Relaxed structures from a DFT study of interstitial H in amorphous In-Ga-Zn oxide (In:Ga:Zn = 1:3:6)

They can include metastable forms and reference structures, such as a clean host or a free molecule. Learned potentials proposed many of the starting structures, and made any amorphous part.

A periodic cell (Ga21HIn7O84Zn42, charge -1), relaxed in r2SCAN:
155
Lattice="12.3828 0 0 0 12.3828 0 0 0 12.3828" pbc="T T T"
Zn 0.263 3.905 0.193
O 10.679 3.936 0.254
O 0.259 2.016 0.393
O 3.788 2.956 0.603
O 0.747 7.58 0.605
O 2.968 5.508 0.651
Ga 1.087 9.401 0.785
O 11.686 9.935 0.775
Ga 7.739 10.14 0.789
Ga 5.063 1.681 0.857
Zn 10.457 8.462 0.911
O 9.871 6.681 1.006
Zn 11.241 11.813 0.954
O 2.458 0.086 1.146
O 6.845 2.131 1.166
Ga 5.465 8.744 1.216
O 9.955 0.819 1.314
Zn 7.458 3.938 1.347
Zn 4.656 6.055 1.346
Zn 8.054 0.57 1.414
Ga 1.186 1.263 1.735
O 7.232 8.383 1.777
Zn 2.402 4.218 2.04
O 0.334 4.946 2.007
Zn 8.222 6.534 2.047
Zn 10.774 4.354 2.148
O 6.219 5.251 2.182
Ga 0.397 6.772 2.226
O 1.948 9.802 2.291
O 7.79 11.208 2.277
O 4.802 10.195 2.404
O 12.323 0.112 2.521
Zn 3.714 11.787 2.514
O 4.743 1.137 2.605
O 8.874 4.444 2.618
O 4.708 7.594 2.555
O 1.836 2.547 2.958
O 11.429 7.744 3.103
Zn 10.605 0.929 3.245
Zn 3.309 8.791 3.199
Zn 1.047 11.167 3.382
Zn 6.494 1.586 3.512
O 1.711 7.192 3.472
Zn 6.357 10.758 3.497
O 10.979 2.929 3.644
O 3.566 4.625 3.611
O 8.452 1.562 3.681
Zn 6.419 7.78 3.738
Zn 3.699 2.352 3.771
Ga 5.423 4.836 3.787
Ga 9.135 3.242 4.022
O 8.306 7.041 3.968
O 2.626 11.994 4.146
Ga 10.1 7.401 4.314
Zn 0.432 3.005 4.363
O 5.664 3.138 4.412
Zn 2.263 5.742 4.572
Zn 0.605 8.375 4.566
O 10.179 12.063 4.689
O 6.431 12.345 4.652
O 0.24 10.202 4.788
O 6.512 9.343 4.887
O 5.942 6.103 5.033
Zn 8.325 12.332 5.081
O 3.304 8.976 5.15
O 10.228 5.875 5.328
O 9.957 8.962 5.364
Ga 10.962 10.596 5.353
O 0.57 1.462 5.536
O 8.372 3.791 5.537
H 3.172 8.072 5.487
Ga 2.188 0.596 5.586
O 1.092 4.465 5.587
O 3.745 1.651 5.665
In 8.011 5.828 5.831
Zn 8.108 9.32 6.028
Zn 5.26 0.338 6.108
Zn 4.947 9.491 6.08
Zn 5.051 3.065 6.274
O 2.822 6.459 6.328
O 0.125 7.573 6.27
Zn 4.743 6.344 6.563
In 11.76 5.512 6.673
O 8.38 11.184 6.755
Ga 2.354 4.59 7.133
O 7.91 7.609 7.101
O 6.274 1.812 7.181
Zn 12.227 2.012 7.19
Zn 7.958 2.922 7.189
Zn 10.944 8.482 7.193
O 11.236 10.456 7.216
O 5.199 11.097 7.172
O 4.275 4.472 7.326
O 2.152 12.349 7.345
O 4.983 8.049 7.423
O 11.358 3.653 7.81
O 7.422 4.877 7.761
In 1.711 7.746 7.75
Zn 0.612 11.098 7.812
Zn 9.957 12.009 7.905
O 9.226 1.659 7.991
O 1.75 2.981 8.108
O 10.597 6.751 8.074
Zn 7 11.062 8.11
O 1.121 5.585 8.165
Ga 6.551 7.952 8.345
O 11.903 0.423 8.378
O 2.082 9.899 8.412
Zn 3.692 11.19 8.376
Ga 2.488 1.386 8.563
Zn 8.874 5.962 8.689
O 4.165 0.891 8.897
Zn 5.735 4.668 8.916
Ga 5.853 1.502 8.982
Ga 10.08 2.786 9.149
O 7.166 9.439 9.212
In 0.36 4.184 9.509
Zn 11.808 7.32 9.541
O 6.014 6.669 9.601
O 9.316 11.306 9.606
O 6.689 12.344 9.649
O 6.286 3.017 9.839
O 9.37 4.365 9.809
O 11.12 9.034 9.921
O 1.739 0.817 10.181
Ga 12.28 0.824 10.171
O 11.607 2.542 10.244
In 9.039 9.249 10.188
Zn 2.669 9.333 10.208
O 4.314 4.918 10.413
O 8.755 7.089 10.406
O 4.107 10.775 10.35
O 2.798 7.457 10.55
Ga 8.434 0.164 10.565
Ga 4.454 6.743 10.655
Zn 7.847 3.422 10.827
O 11.948 5.861 10.757
O 9.08 1.849 10.851
Zn 11.9 10.299 11.032
O 1.595 4.286 11.202
Ga 5.795 11.398 11.208
Zn 7.114 6.65 11.382
O 11.527 12.126 11.386
In 9.921 5.582 11.578
Zn 1.466 6.396 11.604
O 1.548 10.233 11.561
In 2.832 12.07 11.554
Ga 3.362 4.151 11.724
O 4.808 0.402 11.961
O 7.576 11.899 12.049
O 7.793 4.926 12.068
O 5.387 7.189 12.228
O 6.075 9.868 12.24
Zn 10.584 2.013 12.285
O 9.159 9.501 12.252

A periodic cell (Ga21HIn7O84Zn42, charge -1), relaxed in HSE06:
155
Lattice="12.3828 0 0 0 12.3828 0 0 0 12.3828" pbc="T T T"
Zn 0.262 3.903 0.175
O 10.681 3.942 0.236
O 0.261 2.019 0.393
O 3.8 2.967 0.599
O 2.973 5.508 0.647
O 0.737 7.583 0.609
Ga 1.085 9.398 0.787
O 11.689 9.941 0.796
Ga 7.732 10.148 0.801
Ga 5.058 1.684 0.863
Zn 10.45 8.473 0.879
O 9.863 6.694 0.965
Zn 11.256 11.831 0.954
O 2.451 0.088 1.128
O 6.835 2.131 1.197
Ga 5.479 8.75 1.229
O 9.957 0.828 1.315
Zn 7.448 3.946 1.347
Zn 4.659 6.07 1.346
Zn 8.06 0.573 1.398
Ga 1.191 1.267 1.73
O 7.24 8.392 1.795
O 0.341 4.938 1.989
Zn 2.411 4.236 2.053
Zn 10.778 4.321 2.133
Zn 8.256 6.538 2.058
O 6.205 5.243 2.191
Ga 0.394 6.758 2.216
O 1.958 9.806 2.279
O 7.788 11.22 2.275
O 4.806 10.199 2.406
O 12.326 0.127 2.517
Zn 3.7 11.782 2.506
O 4.74 1.124 2.599
O 8.881 4.447 2.61
O 4.712 7.605 2.55
O 1.844 2.549 2.948
O 11.412 7.681 3.11
Zn 3.308 8.79 3.204
Zn 10.596 0.932 3.25
Zn 1.041 11.166 3.373
Zn 6.496 1.593 3.514
O 1.707 7.19 3.452
Zn 6.359 10.764 3.498
O 10.972 2.941 3.648
O 3.554 4.66 3.62
O 8.46 1.575 3.696
Zn 6.428 7.781 3.74
Zn 3.702 2.336 3.761
Ga 5.407 4.842 3.79
Ga 9.13 3.257 4.022
O 8.31 7.025 3.978
O 2.603 12.016 4.132
Ga 10.101 7.37 4.343
Zn 0.437 3.01 4.352
O 5.634 3.14 4.398
Zn 0.567 8.357 4.529
Zn 2.256 5.774 4.598
O 0.211 10.181 4.744
O 10.179 12.05 4.689
O 6.438 12.353 4.654
O 6.521 9.346 4.884
O 5.931 6.098 5.04
O 3.328 8.982 5.149
Zn 8.33 12.337 5.09
O 10.202 5.851 5.361
O 9.96 8.949 5.36
Ga 10.957 10.586 5.35
O 0.566 1.478 5.528
O 8.332 3.797 5.519
H 3.141 8.109 5.525
Ga 2.178 0.613 5.574
O 1.095 4.463 5.58
O 3.744 1.643 5.654
In 7.99 5.823 5.838
Zn 8.113 9.31 6.023
Zn 5.269 0.337 6.111
Zn 4.961 9.489 6.092
O 0.096 7.52 6.203
Zn 5.034 3.06 6.266
O 2.792 6.488 6.358
Zn 4.71 6.361 6.555
In 11.75 5.495 6.68
O 8.391 11.173 6.758
Ga 2.338 4.572 7.125
O 7.919 7.595 7.097
O 6.262 1.823 7.185
Zn 12.247 2.005 7.2
Zn 7.954 2.928 7.184
Zn 10.965 8.458 7.162
O 11.262 10.442 7.205
O 5.218 11.101 7.18
O 4.25 4.473 7.308
O 2.138 12.381 7.321
O 5.018 8.045 7.42
O 11.357 3.643 7.807
O 7.43 4.885 7.764
In 1.612 7.729 7.779
Zn 0.638 11.098 7.808
Zn 9.971 11.985 7.915
O 9.224 1.67 7.988
O 1.747 2.96 8.109
O 1.096 5.524 8.138
O 10.618 6.75 8.08
Zn 7.018 11.055 8.127
Ga 6.57 7.933 8.348
O 11.901 0.416 8.386
O 2.13 9.973 8.428
Zn 3.72 11.201 8.396
Ga 2.483 1.372 8.564
Zn 8.9 5.965 8.689
O 4.162 0.893 8.895
Zn 5.731 4.67 8.917
Ga 5.848 1.5 8.981
Ga 10.091 2.784 9.138
O 7.192 9.416 9.204
In 0.35 4.19 9.512
Zn 11.877 7.362 9.519
O 6.011 6.664 9.603
O 9.293 11.298 9.605
O 6.684 12.35 9.654
O 6.289 3.016 9.826
O 9.385 4.359 9.804
O 11.087 9.018 10.004
O 1.743 0.795 10.18
Ga 12.288 0.824 10.171
O 11.619 2.54 10.229
In 9.033 9.241 10.206
Zn 2.645 9.33 10.19
O 4.319 4.924 10.428
O 8.753 7.08 10.406
O 4.118 10.779 10.384
Ga 8.426 0.164 10.561
O 2.84 7.483 10.63
O 11.951 5.87 10.743
Ga 4.472 6.742 10.681
O 9.084 1.84 10.844
Zn 7.861 3.418 10.805
Zn 11.898 10.304 11.056
O 1.597 4.291 11.192
Ga 5.789 11.41 11.229
Zn 7.124 6.623 11.378
O 11.525 12.136 11.383
In 9.935 5.585 11.559
Zn 1.473 6.408 11.601
O 1.544 10.231 11.569
In 2.836 12.059 11.552
Ga 3.357 4.157 11.727
O 4.801 0.414 11.965
O 7.568 11.908 12.044
O 7.807 4.907 12.062
O 5.418 7.189 12.237
Zn 10.586 2.014 12.277
O 9.142 9.518 12.257
O 6.077 9.879 12.258
